Relaxed surfaces of MnPdGe (P-62m)

Miller indices refer to the conventional cell with roughly a = 6.6 Å, c = 3.6 Å. A slab's termination, or an adsorbate's site, needn't be the most stable one. Unless it was free, the lattice is the bulk crystal's, which may come from another functional.

A (10-11) slab with H added as an adsorbate (18 Ge, 1 H, 18 Mn and 18 Pd atoms, net moment 69.7 μB), relaxed in r2SCAN with the first 33 atoms held:
55
Lattice="6.6168 0 0 0 13.5913 0 0 0 23.5209" pbc="T T F"
Pd 1.748 12.94 6.421
Mn 1.358 2.256 6.544
Mn 4.686 9.048 6.492
Ge 3.296 11.097 6.741
Ge 6.279 0.384 6.901
Ge 6.59 4.402 6.898
Ge 3.5 6.937 7.056
Pd 5.745 11.603 7.089
Pd 2.411 4.803 7.161
Mn 3.865 0.089 7.603
Mn 0.602 6.839 7.566
Ge 0.096 9.431 7.841
Ge 3.373 2.661 7.95
Pd 2.487 9.094 8.126
Pd 5.78 2.405 8.255
Mn 4.765 4.957 8.677
Mn 1.427 11.667 8.73
Pd 1.679 1.005 9.029
Pd 5.03 7.803 8.99
Mn 4.598 10.746 9.274
Mn 1.288 3.922 9.361
Pd 2.506 6.504 9.571
Pd 5.791 13.3 9.57
Ge 0.04 6.184 10.088
Ge 3.31 12.96 10.081
Mn 3.854 1.944 10.533
Mn 0.545 8.779 10.488
Ge 3.218 8.793 10.459
Ge 6.526 1.93 10.562
Ge 3.348 4.539 10.933
Ge 0.002 11.355 10.94
Pd 5.814 4.219 11.45
Pd 2.482 11.014 11.451
Mn 4.604 6.794 11.661
Mn 1.263 13.564 11.759
Pd 5.006 9.692 11.947
Pd 1.72 2.925 12.024
Mn 1.463 5.779 12.346
Mn 4.727 12.598 12.384
Pd 2.487 8.334 12.791
Pd 5.773 1.63 12.889
Ge 0.071 8.056 13.061
Ge 3.385 1.297 13.182
Mn 0.59 10.638 13.431
Mn 3.903 3.898 13.459
Pd 5.726 5.929 13.872
Ge 3.211 10.443 13.868
Pd 2.398 12.717 13.946
Ge 0.182 3.784 13.951
Ge 3.295 6.35 14.114
Ge 6.541 13.197 14.258
Mn 1.342 1.656 14.518
Mn 4.721 8.491 14.586
Pd 5.22 11.236 14.898
H 5.397 9.721 15.729

A (10-11) slab (18 Ge, 18 Mn and 18 Pd atoms, net moment 70 μB), relaxed in r2SCAN with the first 33 atoms held:
54
Lattice="6.6168 0 0 0 13.5913 0 0 0 23.5209" pbc="T T F"
Pd 1.748 12.94 6.421
Mn 1.358 2.256 6.544
Mn 4.686 9.048 6.492
Ge 3.296 11.097 6.741
Ge 6.279 0.384 6.901
Ge 6.59 4.402 6.898
Ge 3.5 6.937 7.056
Pd 5.745 11.603 7.089
Pd 2.411 4.803 7.161
Mn 3.865 0.089 7.603
Mn 0.602 6.839 7.566
Ge 0.096 9.431 7.841
Ge 3.373 2.661 7.95
Pd 2.487 9.094 8.126
Pd 5.78 2.405 8.255
Mn 4.765 4.957 8.677
Mn 1.427 11.667 8.73
Pd 1.679 1.005 9.029
Pd 5.03 7.803 8.99
Mn 4.598 10.746 9.274
Mn 1.288 3.922 9.361
Pd 2.506 6.504 9.571
Pd 5.791 13.3 9.57
Ge 0.04 6.184 10.088
Ge 3.31 12.96 10.081
Mn 3.854 1.944 10.533
Mn 0.545 8.779 10.488
Ge 3.218 8.793 10.459
Ge 6.526 1.93 10.562
Ge 3.348 4.539 10.933
Ge 0.002 11.355 10.94
Pd 5.814 4.219 11.45
Pd 2.482 11.014 11.451
Mn 4.594 6.8 11.66
Mn 1.288 13.567 11.747
Pd 1.723 2.92 12.029
Pd 4.987 9.719 11.991
Mn 1.457 5.769 12.344
Mn 4.739 12.647 12.291
Pd 2.467 8.319 12.763
Pd 5.791 1.63 12.893
Ge 0.06 8.063 13.071
Ge 3.401 1.29 13.178
Mn 0.557 10.633 13.418
Mn 3.913 3.883 13.454
Pd 5.722 5.92 13.861
Pd 2.434 12.714 13.933
Ge 0.19 3.784 13.958
Ge 3.282 6.322 14.12
Ge 2.974 10.342 14.107
Ge 6.602 13.216 14.277
Mn 1.374 1.674 14.524
Mn 4.663 8.467 14.474
Pd 5.055 11.372 14.604
